Relaxed crystal structures

Ta6CN2 (P-31m), relaxed in r2SCAN:
{"group": "P-31m", "cell": {"a": 5.318, "c": 4.937}, "sites": [["Ta", "6k", 0.3347, 0, 0.2477], ["C", "1a", 0, 0, 0], ["N", "2d", "1/3", "2/3", 0.5]]}

V6CN2 (P-31m), relaxed in r2SCAN:
{"group": "P-31m", "cell": {"a": 4.916, "c": 4.511}, "sites": [["V", "6k", 0.3408, 0, 0.246], ["C", "1a", 0, 0, 0], ["N", "2d", "1/3", "2/3", 0.5]]}

Ti6C (P-31m), relaxed in r2SCAN:
{"group": "P-31m", "cell": {"a": 5.148, "c": 4.824}, "sites": [["Ti", "6k", 0.328, 0, 0.2603], ["C", "1a", 0, 0, 0]]}
